Relaxed structures from a DFT study of these cases:
- tricarbonyl(2,3-dimethylbutadiene)ruthenium adsorbed on bare Pt(111)
- the reaction Ru(dmbd)(CO)3 → Ru(dmbd)(CO)2* + CO* (Ru(dmbd)(CO)3 = tricarbonyl(2,3-dimethylbutadiene)ruthenium) on bare Pt(111)
- the reaction Ru(dmbd)(CO)3 → C9H9O3Ru* + H* (by C-H scission; Ru(dmbd)(CO)3 = tricarbonyl(2,3-dimethylbutadiene)ruthenium) on bare Pt(111)
- the reaction Ru(dmbd)(CO)3 → Ru(CO)3* + dmbd* (Ru(dmbd)(CO)3 = tricarbonyl(2,3-dimethylbutadiene)ruthenium) on bare Pt(111)

They can include metastable forms and reference structures, such as a clean host or a free molecule. Learned potentials proposed many of the starting structures, and made any amorphous part.

A slab (C9H10O3Pt64Ru), relaxed in r2SCAN+rVV10 with the first 32 atoms held:
87
Lattice="11.1024 0 0 -5.5512 9.615 0 0 0 27.5" pbc="T T F"
Pt 0 1.602 6
Pt 2.776 1.602 6
Pt 5.551 1.602 6
Pt 8.327 1.602 6
Pt -1.388 4.006 6
Pt 1.388 4.006 6
Pt 4.163 4.006 6
Pt 6.939 4.006 6
Pt -2.776 6.41 6
Pt 0 6.41 6
Pt 2.776 6.41 6
Pt 5.551 6.41 6
Pt -4.163 8.814 6
Pt -1.388 8.814 6
Pt 1.388 8.814 6
Pt 4.163 8.814 6
Pt 1.388 0.801 8.266
Pt 4.163 0.801 8.266
Pt 6.939 0.801 8.266
Pt 9.715 0.801 8.266
Pt 0 3.205 8.266
Pt 2.776 3.205 8.266
Pt 5.551 3.205 8.266
Pt 8.327 3.205 8.266
Pt -1.388 5.609 8.266
Pt 1.388 5.609 8.266
Pt 4.163 5.609 8.266
Pt 6.939 5.609 8.266
Pt -2.776 8.012 8.266
Pt 0 8.012 8.266
Pt 2.776 8.012 8.266
Pt 5.551 8.012 8.266
Pt 11.091 0 10.48
Pt 1.375 2.399 10.474
Pt 4.169 2.387 10.498
Pt 6.925 2.393 10.496
Pt 9.703 2.401 10.487
Pt 2.766 4.809 10.492
Pt 5.546 4.802 10.496
Pt 8.321 4.811 10.498
Pt -0.012 4.858 10.54
Pt -4.16 7.207 10.494
Pt 4.148 7.206 10.487
Pt -2.732 9.583 10.526
Pt 2.721 9.589 10.531
Pt -1.366 7.221 10.609
Pt 1.357 7.229 10.608
Pt 0.01 9.577 10.633
Pt 2.725 1.65 12.74
Pt 1.392 3.951 12.748
Pt -4.246 8.803 12.75
Pt 4.174 8.809 12.737
Pt -0.03 1.599 12.787
Pt 5.547 1.628 12.803
Pt 8.313 1.62 12.761
Pt -1.44 3.955 12.77
Pt 4.16 4.002 12.784
Pt 6.912 3.999 12.791
Pt -2.832 6.378 12.787
Pt 2.793 6.385 12.767
Pt 5.532 6.388 12.781
Pt -0.012 6.301 12.997
Pt -1.523 8.879 12.97
Pt 1.441 8.848 13.139
C 0.254 5.905 14.879
H 3.348 9.013 14.893
C -1.875 9.241 14.852
C 2.266 9.064 15.097
H 3.272 6.591 15.267
Ru -0.28 7.929 15.254
H 7.556 0.465 15.386
O 2.924 0.244 15.502
O 0.514 5.005 15.582
C 1.922 8.041 16.091
C 2.884 6.906 16.244
H 5.914 0.672 16.334
C -1.554 7.072 16.27
H 2.465 6.037 16.743
H 3.743 7.26 16.827
C 0.025 9.378 16.818
O -2.344 6.536 16.906
C 0.919 8.292 17.065
H -0.795 9.524 17.51
H 0.835 6.366 18.057
C 0.774 7.429 18.286
H -0.176 7.624 18.782
H 1.577 7.664 18.99

A slab (C9H10O3Pt64Ru), relaxed in r2SCAN+rVV10 with the first 32 atoms held:
87
Lattice="11.1024 0 0 -5.5512 9.615 0 0 0 27.5" pbc="T T F"
Pt 0 1.602 6
Pt 2.776 1.602 6
Pt 5.551 1.602 6
Pt 8.327 1.602 6
Pt -1.388 4.006 6
Pt 1.388 4.006 6
Pt 4.163 4.006 6
Pt 6.939 4.006 6
Pt -2.776 6.41 6
Pt 0 6.41 6
Pt 2.776 6.41 6
Pt 5.551 6.41 6
Pt -4.163 8.814 6
Pt -1.388 8.814 6
Pt 1.388 8.814 6
Pt 4.163 8.814 6
Pt 1.388 0.801 8.266
Pt 4.163 0.801 8.266
Pt 6.939 0.801 8.266
Pt 9.715 0.801 8.266
Pt 0 3.205 8.266
Pt 2.776 3.205 8.266
Pt 5.551 3.205 8.266
Pt 8.327 3.205 8.266
Pt -1.388 5.609 8.266
Pt 1.388 5.609 8.266
Pt 4.163 5.609 8.266
Pt 6.939 5.609 8.266
Pt -2.776 8.012 8.266
Pt 0 8.012 8.266
Pt 2.776 8.012 8.266
Pt 5.551 8.012 8.266
Pt 11.091 0 10.48
Pt 1.376 2.398 10.474
Pt 4.169 2.387 10.498
Pt 6.925 2.393 10.496
Pt 9.703 2.401 10.486
Pt 2.767 4.809 10.492
Pt 5.546 4.802 10.496
Pt 8.322 4.811 10.498
Pt -0.012 4.858 10.539
Pt -4.159 7.207 10.494
Pt 4.148 7.207 10.487
Pt -2.731 9.583 10.526
Pt 2.721 9.589 10.531
Pt -1.366 7.221 10.608
Pt 1.358 7.23 10.607
Pt 0.01 9.578 10.633
Pt 2.726 1.65 12.74
Pt 1.393 3.951 12.748
Pt -4.245 8.803 12.749
Pt 4.174 8.809 12.737
Pt -0.029 1.598 12.786
Pt 5.547 1.628 12.803
Pt 8.314 1.62 12.761
Pt -1.439 3.955 12.769
Pt 4.161 4.002 12.784
Pt 6.913 3.999 12.791
Pt -2.831 6.379 12.787
Pt 2.794 6.386 12.767
Pt 5.533 6.389 12.781
Pt -0.011 6.301 12.995
Pt -1.521 8.879 12.97
Pt 1.441 8.849 13.139
C 0.258 5.904 14.877
H 3.341 9.031 14.896
C -1.875 9.236 14.853
C 2.259 9.07 15.1
H 3.311 6.626 15.266
Ru -0.28 7.923 15.256
H 7.537 0.468 15.39
O 2.925 0.239 15.504
O 0.522 5.001 15.577
C 1.924 8.041 16.091
C 2.893 6.911 16.239
C -1.554 7.061 16.267
H 5.901 0.661 16.351
H 2.47 6.026 16.705
C 0.018 9.361 16.829
O -2.341 6.523 16.904
H 3.73 7.258 16.857
C 0.92 8.279 17.066
H -0.801 9.498 17.525
H 0.849 6.344 18.043
C 0.782 7.405 18.28
H -0.166 7.591 18.782
H 1.586 7.639 18.984

A slab (C9H10O3Pt64Ru), relaxed in r2SCAN+rVV10 with the first 32 atoms held:
87
Lattice="11.1024 0 0 -5.5512 9.615 0 0 0 27.5" pbc="T T F"
Pt 0 1.602 6
Pt 2.776 1.602 6
Pt 5.551 1.602 6
Pt 8.327 1.602 6
Pt -1.388 4.006 6
Pt 1.388 4.006 6
Pt 4.163 4.006 6
Pt 6.939 4.006 6
Pt -2.776 6.41 6
Pt 0 6.41 6
Pt 2.776 6.41 6
Pt 5.551 6.41 6
Pt -4.163 8.814 6
Pt -1.388 8.814 6
Pt 1.388 8.814 6
Pt 4.163 8.814 6
Pt 1.388 0.801 8.266
Pt 4.163 0.801 8.266
Pt 6.939 0.801 8.266
Pt 9.715 0.801 8.266
Pt 0 3.205 8.266
Pt 2.776 3.205 8.266
Pt 5.551 3.205 8.266
Pt 8.327 3.205 8.266
Pt -1.388 5.609 8.266
Pt 1.388 5.609 8.266
Pt 4.163 5.609 8.266
Pt 6.939 5.609 8.266
Pt -2.776 8.012 8.266
Pt 0 8.012 8.266
Pt 2.776 8.012 8.266
Pt 5.551 8.012 8.266
Pt 0.018 0.006 10.49
Pt -1.372 2.414 10.498
Pt 1.404 2.421 10.501
Pt 6.942 2.416 10.489
Pt 4.167 2.459 10.522
Pt -2.763 4.817 10.497
Pt 0.02 4.814 10.505
Pt -1.386 7.212 10.499
Pt 1.433 7.184 10.527
Pt -2.771 9.613 10.494
Pt -0.006 9.611 10.478
Pt 2.785 9.613 10.485
Pt 2.811 4.828 10.594
Pt 5.548 4.832 10.578
Pt 4.179 7.193 10.573
Pt 6.901 7.187 10.576
Pt 5.587 1.55 12.736
Pt 1.361 8.863 12.736
Pt 4.212 8.882 12.741
Pt 0.023 1.627 12.792
Pt 2.771 1.57 12.775
Pt 8.361 1.622 12.765
Pt -1.358 4.015 12.798
Pt 1.39 4.007 12.794
Pt 7.017 4.013 12.764
Pt -2.728 6.416 12.805
Pt -0.03 6.422 12.794
Pt -4.13 8.849 12.796
Pt -1.394 8.808 12.805
Pt 4.21 3.896 12.937
Pt 2.696 6.496 12.945
Pt 5.62 6.452 13.057
C 4.731 3.57 14.817
C 2.849 7.173 14.803
C 5.648 6.656 15.066
Ru 3.973 5.475 15.212
O 2.437 8.135 15.342
O 5.161 2.632 15.38
H 1.544 3.893 15.72
O 6.392 7.233 15.761
H 0.558 6.039 16.195
C 2.453 4.157 16.252
H 3.046 3.318 16.587
C 2.479 5.405 16.908
C 4.857 5.015 17.148
C 1.2 6.166 17.07
H 4.757 3.951 17.315
H 5.847 5.409 17.341
H 1.335 7.226 17.257
C 3.759 5.896 17.358
H 3.295 8.001 17.566
H 0.673 5.727 17.923
H 4.969 7.556 17.926
C 3.931 7.235 18.003
H 3.684 7.152 19.066

A slab (C9H10O3Pt64Ru), relaxed in r2SCAN+rVV10 with the first 32 atoms held:
87
Lattice="11.1024 0 0 -5.5512 9.615 0 0 0 27.5" pbc="T T F"
Pt 0 1.602 6
Pt 2.776 1.602 6
Pt 5.551 1.602 6
Pt 8.327 1.602 6
Pt -1.388 4.006 6
Pt 1.388 4.006 6
Pt 4.163 4.006 6
Pt 6.939 4.006 6
Pt -2.776 6.41 6
Pt 0 6.41 6
Pt 2.776 6.41 6
Pt 5.551 6.41 6
Pt -4.163 8.814 6
Pt -1.388 8.814 6
Pt 1.388 8.814 6
Pt 4.163 8.814 6
Pt 1.388 0.801 8.266
Pt 4.163 0.801 8.266
Pt 6.939 0.801 8.266
Pt 9.715 0.801 8.266
Pt 0 3.205 8.266
Pt 2.776 3.205 8.266
Pt 5.551 3.205 8.266
Pt 8.327 3.205 8.266
Pt -1.388 5.609 8.266
Pt 1.388 5.609 8.266
Pt 4.163 5.609 8.266
Pt 6.939 5.609 8.266
Pt -2.776 8.012 8.266
Pt 0 8.012 8.266
Pt 2.776 8.012 8.266
Pt 5.551 8.012 8.266
Pt 0.016 0.018 10.501
Pt 5.554 0.013 10.489
Pt 8.343 0.011 10.497
Pt 2.778 0.056 10.523
Pt -1.368 2.411 10.506
Pt 6.951 2.414 10.497
Pt -2.773 4.808 10.499
Pt 0.046 4.78 10.528
Pt -4.158 7.209 10.494
Pt -1.394 7.208 10.478
Pt 1.397 7.209 10.485
Pt 4.181 7.217 10.491
Pt 1.423 2.424 10.594
Pt 4.16 2.429 10.578
Pt 2.791 4.789 10.573
Pt 5.513 4.783 10.575
Pt -0.027 6.459 12.736
Pt 2.823 6.478 12.74
Pt -1.353 8.762 12.736
Pt 0.003 1.603 12.795
Pt 5.627 1.61 12.764
Pt 8.356 1.612 12.797
Pt -1.417 4.018 12.795
Pt 6.987 4.013 12.804
Pt -2.781 6.405 12.805
Pt 5.585 6.446 12.795
Pt -4.169 8.781 12.775
Pt 1.421 8.835 12.764
Pt 4.186 8.839 12.791
Pt 2.82 1.494 12.937
Pt 1.308 4.092 12.95
Pt 4.234 4.048 13.055
C 3.337 1.165 14.817
C 1.469 4.774 14.805
C 4.269 4.261 15.061
Ru 2.595 3.078 15.215
O 1.061 5.739 15.341
O 3.76 0.223 15.379
H 0.156 1.522 15.749
O 5.012 4.843 15.753
H -0.814 3.669 16.248
C 1.073 1.777 16.272
H 1.66 0.933 16.604
C 1.116 3.025 16.929
C 3.493 2.614 17.142
C -0.153 3.797 17.109
H 3.385 1.551 17.317
H 4.489 2.998 17.325
H -0.005 4.857 17.286
C 2.404 3.505 17.362
H 1.976 5.619 17.554
H 3.636 5.147 17.939
H -0.665 3.369 17.976
C 2.593 4.843 18.004
H 2.329 4.771 19.064

A slab (C9H10O3Pt64Ru), relaxed in r2SCAN+rVV10 with the first 32 atoms held:
87
Lattice="11.1024 0 0 -5.5512 9.615 0 0 0 27.5" pbc="T T F"
Pt 0 1.602 6
Pt 2.776 1.602 6
Pt 5.551 1.602 6
Pt 8.327 1.602 6
Pt -1.388 4.006 6
Pt 1.388 4.006 6
Pt 4.163 4.006 6
Pt 6.939 4.006 6
Pt -2.776 6.41 6
Pt 0 6.41 6
Pt 2.776 6.41 6
Pt 5.551 6.41 6
Pt -4.163 8.814 6
Pt -1.388 8.814 6
Pt 1.388 8.814 6
Pt 4.163 8.814 6
Pt 1.388 0.801 8.266
Pt 4.163 0.801 8.266
Pt 6.939 0.801 8.266
Pt 9.715 0.801 8.266
Pt 0 3.205 8.266
Pt 2.776 3.205 8.266
Pt 5.551 3.205 8.266
Pt 8.327 3.205 8.266
Pt -1.388 5.609 8.266
Pt 1.388 5.609 8.266
Pt 4.163 5.609 8.266
Pt 6.939 5.609 8.266
Pt -2.776 8.012 8.266
Pt 0 8.012 8.266
Pt 2.776 8.012 8.266
Pt 5.551 8.012 8.266
Pt 0.021 0.036 10.54
Pt 2.784 0 10.501
Pt 4.167 2.396 10.501
Pt 6.951 2.403 10.497
Pt -2.737 4.785 10.525
Pt 2.754 4.771 10.54
Pt 5.56 4.802 10.495
Pt -4.154 7.206 10.496
Pt -1.381 7.201 10.497
Pt 1.398 7.202 10.501
Pt 4.182 7.2 10.486
Pt 0.009 9.61 10.503
Pt 2.789 9.61 10.501
Pt -1.357 2.397 10.552
Pt 1.379 2.409 10.592
Pt 0.021 4.784 10.553
Pt 2.828 1.572 12.788
Pt 5.577 1.584 12.791
Pt 8.317 1.588 12.769
Pt 4.233 3.988 12.78
Pt 6.953 3.997 12.79
Pt -2.761 6.402 12.791
Pt 0.007 6.426 12.769
Pt 2.825 6.428 12.76
Pt 5.583 6.391 12.795
Pt -4.113 8.763 12.781
Pt -1.36 8.801 12.791
Pt 1.402 8.805 12.789
Pt 4.172 8.762 12.76
Pt -1.413 4.021 12.856
Pt 0.014 1.524 12.98
Pt 1.463 4.033 12.979
C -0.312 1.255 14.881
C 1.537 4.445 14.882
H 8.214 3.764 15.33
H -1.91 5.441 15.334
Ru -0.152 3.294 15.351
O 10.534 0.317 15.544
O 2.225 5.132 15.545
H 8.273 2.006 15.825
H -0.353 6.253 15.84
C 8.708 2.995 15.908
C -0.999 5.386 15.915
C 1.115 2.559 16.518
C -1.597 3.285 17.027
C -0.863 4.545 17.031
O 1.88 2.115 17.245
H 9.379 1.301 17.809
H 0.807 5.617 17.822
C 9.581 2.311 18.165
C 0.017 4.954 18.174
H -0.562 2.312 18.678
H 0.474 4.116 18.696
H 8.81 2.568 18.897
H -0.587 5.509 18.898

A slab (C9H10O3Pt64Ru), relaxed in r2SCAN+rVV10 with the first 32 atoms held:
87
Lattice="11.1024 0 0 -5.5512 9.615 0 0 0 27.5" pbc="T T F"
Pt 0 1.602 6
Pt 2.776 1.602 6
Pt 5.551 1.602 6
Pt 8.327 1.602 6
Pt -1.388 4.006 6
Pt 1.388 4.006 6
Pt 4.163 4.006 6
Pt 6.939 4.006 6
Pt -2.776 6.41 6
Pt 0 6.41 6
Pt 2.776 6.41 6
Pt 5.551 6.41 6
Pt -4.163 8.814 6
Pt -1.388 8.814 6
Pt 1.388 8.814 6
Pt 4.163 8.814 6
Pt 1.388 0.801 8.266
Pt 4.163 0.801 8.266
Pt 6.939 0.801 8.266
Pt 9.715 0.801 8.266
Pt 0 3.205 8.266
Pt 2.776 3.205 8.266
Pt 5.551 3.205 8.266
Pt 8.327 3.205 8.266
Pt -1.388 5.609 8.266
Pt 1.388 5.609 8.266
Pt 4.163 5.609 8.266
Pt 6.939 5.609 8.266
Pt -2.776 8.012 8.266
Pt 0 8.012 8.266
Pt 2.776 8.012 8.266
Pt 5.551 8.012 8.266
Pt 2.787 0.033 10.519
Pt 5.542 0.035 10.543
Pt 6.906 2.385 10.541
Pt 9.713 2.385 10.497
Pt -2.758 4.789 10.477
Pt 0.044 4.766 10.523
Pt 5.534 4.797 10.52
Pt -4.138 7.204 10.481
Pt -1.367 7.228 10.518
Pt 1.386 7.199 10.494
Pt 4.156 7.203 10.493
Pt -5.546 9.612 10.488
Pt 2.771 9.611 10.493
Pt 1.415 2.409 10.575
Pt 4.16 2.426 10.586
Pt 2.774 4.769 10.613
Pt 5.611 6.493 12.739
Pt -0.008 1.565 12.779
Pt 8.31 1.574 12.793
Pt -1.378 3.951 12.774
Pt 7.02 3.993 12.772
Pt -2.759 6.324 12.79
Pt 0.046 6.312 12.785
Pt 2.773 6.448 12.781
Pt -1.362 8.594 12.777
Pt -4.163 8.786 12.752
Pt 1.408 8.791 12.764
Pt 4.161 8.828 12.783
Pt 2.726 1.546 12.893
Pt 5.52 1.61 12.965
Pt 4.27 4.158 12.955
Pt 1.378 3.956 13.1
C 4.084 0.951 14.353
O -1.398 9.427 14.825
C 4.574 4.61 14.863
C 0.867 3.915 15.142
Ru 3.73 2.777 15.223
H 0.108 4.703 15.178
H 0.404 2.942 15.296
O 5.053 5.5 15.459
H 2.022 6.269 15.487
H 1.559 1.481 15.985
C 1.934 4.219 16.101
C 5.139 2.487 16.362
C 2.116 5.677 16.403
C 2.373 1.845 16.603
H 3.066 5.917 16.871
O 6.034 2.277 17.049
C 2.466 3.226 16.971
H 1.311 5.994 17.076
H 2.775 1.112 17.291
H 3.803 4.443 18.179
C 3.102 3.616 18.278
H 3.625 2.769 18.72
H 2.318 3.928 18.974

A slab (C9H10O3Pt64Ru), relaxed in r2SCAN+rVV10 with the first 32 atoms held:
87
Lattice="11.1024 0 0 -5.5512 9.615 0 0 0 27.5" pbc="T T F"
Pt 0 1.602 6
Pt 2.776 1.602 6
Pt 5.551 1.602 6
Pt 8.327 1.602 6
Pt -1.388 4.006 6
Pt 1.388 4.006 6
Pt 4.163 4.006 6
Pt 6.939 4.006 6
Pt -2.776 6.41 6
Pt 0 6.41 6
Pt 2.776 6.41 6
Pt 5.551 6.41 6
Pt -4.163 8.814 6
Pt -1.388 8.814 6
Pt 1.388 8.814 6
Pt 4.163 8.814 6
Pt 1.388 0.801 8.266
Pt 4.163 0.801 8.266
Pt 6.939 0.801 8.266
Pt 9.715 0.801 8.266
Pt 0 3.205 8.266
Pt 2.776 3.205 8.266
Pt 5.551 3.205 8.266
Pt 8.327 3.205 8.266
Pt -1.388 5.609 8.266
Pt 1.388 5.609 8.266
Pt 4.163 5.609 8.266
Pt 6.939 5.609 8.266
Pt -2.776 8.012 8.266
Pt 0 8.012 8.266
Pt 2.776 8.012 8.266
Pt 5.551 8.012 8.266
Pt 1.374 2.388 10.517
Pt 4.127 2.393 10.531
Pt 6.915 2.396 10.495
Pt 9.704 2.392 10.485
Pt 2.743 4.795 10.536
Pt 5.528 4.8 10.493
Pt 8.321 4.805 10.491
Pt 4.137 7.193 10.5
Pt 6.93 7.211 10.494
Pt 2.746 9.597 10.491
Pt 5.546 9.601 10.49
Pt 0.007 4.814 10.582
Pt -1.388 7.213 10.572
Pt 1.356 7.2 10.556
Pt -2.755 9.614 10.602
Pt -0.032 9.6 10.551
Pt -0.09 1.541 12.781
Pt 5.532 1.628 12.788
Pt 8.285 1.588 12.783
Pt -1.479 3.923 12.77
Pt 4.186 4.033 12.792
Pt 6.898 3.995 12.788
Pt -2.853 6.375 12.77
Pt 2.757 6.409 12.818
Pt 5.512 6.4 12.792
Pt -4.228 8.778 12.79
Pt 4.128 8.79 12.767
Pt 1.397 8.86 12.793
Pt 2.722 1.585 12.945
Pt 1.356 3.943 12.916
Pt -0.053 6.274 12.945
Pt -1.45 8.829 13.007
C 2.167 2.856 14.383
C -0.289 6.059 14.939
Ru 0.37 7.955 14.997
C -1.43 8.814 15.018
H 3.636 9.604 15.388
H 7.057 0.999 15.484
O 2.228 2.914 15.551
O -0.64 5.156 15.597
H 3.785 7.848 15.592
O -2.214 9.211 15.794
C 3.407 8.764 16.047
C 6.643 0.186 16.073
H 2.823 6.057 16.318
C 1.947 8.714 16.363
H 5.805 0.456 16.701
C 1.337 7.523 16.9
H 3.956 8.917 16.984
C 2.12 6.265 17.126
C -0.055 7.613 17.149
H 1.455 5.409 17.229
H -0.583 6.703 17.402
H -0.507 8.522 17.521
H 2.697 6.358 18.052

A slab (C9H10O3Pt64Ru), relaxed in r2SCAN+rVV10 with the first 32 atoms held:
87
Lattice="11.1024 0 0 -5.5512 9.615 0 0 0 27.5" pbc="T T F"
Pt 0 1.602 6
Pt 2.776 1.602 6
Pt 5.551 1.602 6
Pt 8.327 1.602 6
Pt -1.388 4.006 6
Pt 1.388 4.006 6
Pt 4.163 4.006 6
Pt 6.939 4.006 6
Pt -2.776 6.41 6
Pt 0 6.41 6
Pt 2.776 6.41 6
Pt 5.551 6.41 6
Pt -4.163 8.814 6
Pt -1.388 8.814 6
Pt 1.388 8.814 6
Pt 4.163 8.814 6
Pt 1.388 0.801 8.266
Pt 4.163 0.801 8.266
Pt 6.939 0.801 8.266
Pt 9.715 0.801 8.266
Pt 0 3.205 8.266
Pt 2.776 3.205 8.266
Pt 5.551 3.205 8.266
Pt 8.327 3.205 8.266
Pt -1.388 5.609 8.266
Pt 1.388 5.609 8.266
Pt 4.163 5.609 8.266
Pt 6.939 5.609 8.266
Pt -2.776 8.012 8.266
Pt 0 8.012 8.266
Pt 2.776 8.012 8.266
Pt 5.551 8.012 8.266
Pt 5.564 0.031 10.474
Pt 8.375 0.011 10.549
Pt 1.376 2.405 10.496
Pt 4.154 2.401 10.482
Pt 9.711 2.404 10.514
Pt -0.018 4.809 10.501
Pt 2.767 4.823 10.482
Pt 5.565 4.836 10.538
Pt 8.307 4.802 10.531
Pt -1.387 7.222 10.471
Pt 1.398 7.232 10.489
Pt -2.825 9.601 10.543
Pt 6.933 2.458 10.562
Pt 4.185 7.22 10.585
Pt 6.91 7.23 10.567
Pt 5.55 9.591 10.607
Pt 4.087 3.981 12.725
Pt -2.709 6.446 12.71
Pt -1.337 8.84 12.745
Pt 0.007 1.642 12.788
Pt 5.51 1.615 12.794
Pt 8.283 1.638 12.821
Pt 2.774 1.653 12.784
Pt -1.341 4.044 12.824
Pt 1.371 4.027 12.788
Pt 0.013 6.426 12.775
Pt 2.721 6.407 12.784
Pt 1.337 8.847 12.758
Pt 5.48 6.368 12.946
Pt 6.89 4.061 13.043
Pt -4.087 8.871 13.008
Pt 4.067 8.868 12.99
H 8.376 3.207 13.759
C 6.067 5.197 14.55
H 5.177 4.662 14.902
C -3.608 8.69 14.895
C 3.671 8.806 14.915
H -2.352 5.797 14.96
Ru 5.545 7.939 15.222
O -2.694 8.9 15.596
O 2.773 9.122 15.597
C 6.722 5.865 15.684
H 3.943 5.905 15.808
C -2.909 5.733 15.904
H -2.704 4.735 16.31
C 4.494 6.551 16.485
H -2.508 6.478 16.585
C 5.617 9.208 16.568
C 5.891 6.357 16.734
H 3.897 6.961 17.292
O 0.103 0.385 17.395
H -3.733 7.291 18.029
C 6.463 6.69 18.085
H 6.714 5.762 18.606
H 5.731 7.227 18.687
